Relaxed surfaces of HgZn2Te3 (Cc)

Miller indices refer to the conventional cell with roughly a = 7.7 Å, b = 13.3 Å, c = 7.7 Å, beta = 109.5°. A slab's termination, or an adsorbate's site, needn't be the most stable one. Unless it was free, the lattice is the bulk crystal's, which may come from another functional.

A (010) slab (4 Hg, 12 Te and 8 Zn atoms), relaxed in r2SCAN:
24
Lattice="7.6529 0 0 2.5243 7.2297 0 0 0 25.3752" pbc="T T F"
Te 3.805 2.854 6.969
Te 9.054 6.275 7.034
Hg 4.125 0.218 7.749
Zn 1.546 3.807 7.769
Zn 4.993 3.558 9.205
Te 7.49 2.602 9.278
Zn 10.095 7.149 9.281
Te 4.93 6.202 9.558
Te 3.823 2.578 11.409
Te 8.828 6.41 11.534
Hg 8.831 3.577 11.62
Zn 6.274 7.169 11.651
Zn 10.101 7.169 13.724
Hg 5.005 3.577 13.755
Te 5.001 6.41 13.841
Te 7.649 2.578 13.966
Te 8.757 6.202 15.817
Te 3.663 2.602 16.098
Zn 6.269 7.149 16.094
Zn 8.82 3.558 16.17
Hg 0.299 0.218 17.626
Zn 5.372 3.807 17.606
Te 5.228 6.275 18.341
Te 7.632 2.854 18.406

A (101) slab (10 Hg, 30 Te and 20 Zn atoms), relaxed in r2SCAN with the first 12 atoms held:
60
Lattice="12.4838 0 0 0 13.2951 0 0 0 23.3472" pbc="T T F"
Te 1.621 7.738 11.562
Te 7.863 12.205 11.562
Zn 9.359 1.104 11.674
Hg 3.118 1.15 11.661
Te 7.717 3.187 11.683
Te 1.476 3.461 11.683
Zn 3.117 5.544 11.674
Hg 9.359 5.497 11.661
Zn 3.122 9.92 11.68
Zn 9.364 10.023 11.68
Te 7.824 7.878 11.785
Te 1.582 12.065 11.785
Te 7.834 7.733 6.947
Te 1.592 12.209 6.947
Te 1.362 3.146 7.132
Te 7.604 3.502 7.132
Te 1.385 7.945 7.108
Te 7.627 11.998 7.108
Zn 2.741 1.067 7.809
Hg 8.838 1.103 7.755
Hg 2.596 5.545 7.755
Zn 8.983 5.581 7.809
Zn 8.946 9.89 7.832
Zn 2.704 10.053 7.832
Hg 6.353 7.758 9.334
Hg 0.111 12.185 9.334
Te 4.803 1.094 9.368
Zn 0.048 3.332 9.406
Zn 6.29 3.316 9.406
Te 11.045 5.554 9.368
Zn 0.042 7.78 9.374
Zn 6.284 12.163 9.374
Te 10.894 9.878 9.523
Te 4.652 10.065 9.523
Te 10.958 1.206 9.57
Te 4.716 5.442 9.57
Te 10.997 1.092 13.765
Te 4.755 5.556 13.765
Te 4.646 9.853 13.845
Te 10.888 10.089 13.845
Te 4.758 1.196 13.988
Zn 0.033 3.267 13.954
Zn 6.275 3.381 13.954
Te 11 5.451 13.988
Zn 6.266 7.74 13.961
Hg 0.138 7.812 14.015
Hg 6.38 12.131 14.015
Zn 0.024 12.203 13.961
Zn 2.67 1.075 15.49
Zn 8.912 5.572 15.49
Zn 8.934 9.942 15.529
Zn 2.692 10.001 15.529
Hg 8.914 1.111 15.633
Hg 2.672 5.536 15.633
Te 1.355 3.17 16.227
Te 7.597 3.477 16.227
Te 7.7 7.756 16.169
Te 1.459 12.187 16.169
Te 1.51 7.91 16.476
Te 7.752 12.033 16.476

A (33-1) slab (10 Hg, 30 Te and 20 Zn atoms), relaxed in r2SCAN with the first 12 atoms held:
60
Lattice="7.6714 0 0 0.0447 21.6755 0 0 0 23.348" pbc="T T F"
Te 4.764 2.645 11.554
Zn 2.297 3.611 11.638
Hg 7.406 7.205 11.636
Te 7.507 10.029 11.641
Te 7.327 20.708 11.572
Te 2.412 6.272 11.658
Hg 4.783 10.818 11.679
Zn 2.229 14.448 11.689
Zn 7.392 18.053 11.666
Zn 4.85 21.665 11.662
Te 4.745 13.643 11.763
Te 2.197 17.11 11.794
Te 2.339 17.052 6.944
Te 5.035 2.865 7.012
Te 4.823 13.473 6.953
Te 2.247 6.548 7.127
Te 0.063 20.752 7.091
Te 7.411 10.016 7.206
Hg 5.255 0.208 7.761
Hg 2.582 3.872 7.786
Zn 5.131 11.059 7.829
Zn 2.639 14.611 7.756
Zn 0.207 18.262 7.782
Zn 7.656 7.529 7.885
Zn 6.04 3.557 9.349
Hg 6.055 14.376 9.312
Te 5.981 6.239 9.373
Zn 3.48 7.178 9.365
Te 3.464 9.844 9.385
Zn 0.992 10.826 9.373
Te 6.214 17.212 9.45
Hg 3.447 17.976 9.358
Zn 0.961 21.644 9.405
Te 1.098 13.482 9.493
Te 0.863 2.641 9.59
Te 3.478 20.814 9.566
Te 1.029 2.782 13.808
Te 0.91 13.486 13.775
Te 6.049 17.078 13.757
Te 3.643 20.698 13.822
Zn 0.941 10.828 13.94
Zn 3.561 18.018 13.945
Hg 5.956 3.544 14.013
Te 5.982 6.387 13.952
Zn 3.458 7.203 13.967
Te 3.431 9.865 13.977
Zn 6.087 14.402 13.95
Hg 0.924 21.613 13.981
Zn 2.581 3.89 15.534
Zn 0.065 7.491 15.484
Zn 5.21 11.02 15.458
Hg 2.694 14.698 15.54
Zn 5.055 0.26 15.561
Hg 0.041 18.37 15.573
Te 7.469 9.976 16.15
Te 2.297 6.38 16.182
Te 5.095 13.491 16.21
Te 2.525 17.356 16.274
Te 4.713 2.692 16.386
Te 7.341 20.983 16.423

A (22-1) slab (8 Hg, 24 Te and 16 Zn atoms), relaxed in r2SCAN with the first 18 atoms held:
48
Lattice="7.6714 0 0 1.3038 14.6265 0 0 0 26.8768" pbc="T T F"
Te 8.567 14.11 11.171
Hg 8.606 11.304 11.514
Te 3.658 10.52 11.596
Hg 3.557 7.727 12.019
Te 6.234 6.808 12.181
Te 0.915 3.207 12.627
Zn 6.119 4.174 12.564
Zn 0.956 0.599 13.135
Te 4.737 14.265 13.191
Zn 4.802 11.655 13.686
Te 7.278 10.743 13.955
Zn 7.31 8.096 14.254
Te 2.155 7.31 14.448
Hg 2.193 4.505 14.792
Te 4.917 3.72 14.874
Hg 4.816 0.927 15.297
Te 7.493 0.008 15.459
Zn 8.681 12.001 15.842
Te 3.693 9.795 7.164
Te 6.142 6.331 7.629
Te 1.189 2.811 8.061
Zn 1.451 9.981 8.115
Zn 3.909 7.393 8.254
Te 5.094 13.716 8.674
Hg 6.38 3.775 8.763
Hg 1.357 0.303 9.2
Zn 4.623 11.248 9.263
Te 7.105 9.966 9.504
Zn 7.267 7.284 9.809
Te 2.151 6.451 9.891
Zn 2.163 3.77 10.326
Te 4.658 2.886 10.706
Zn 4.689 0.174 10.913
Te 3.5 11.012 15.89
Te 5.99 7.437 16.416
Zn 3.514 8.394 16.504
Zn 6.043 4.844 17.041
Te 0.836 3.863 17.167
Hg 5.283 12.482 17.51
Te 3.353 0.551 17.716
Zn 0.748 1.203 17.716
Hg 7.784 8.956 17.941
Te 7.751 11.673 18.32
Zn 2.596 5.267 18.445
Te 2.489 7.817 18.832
Zn 5.231 1.833 19.075
Te 4.847 4.383 19.311
Te 7.248 0.592 19.864
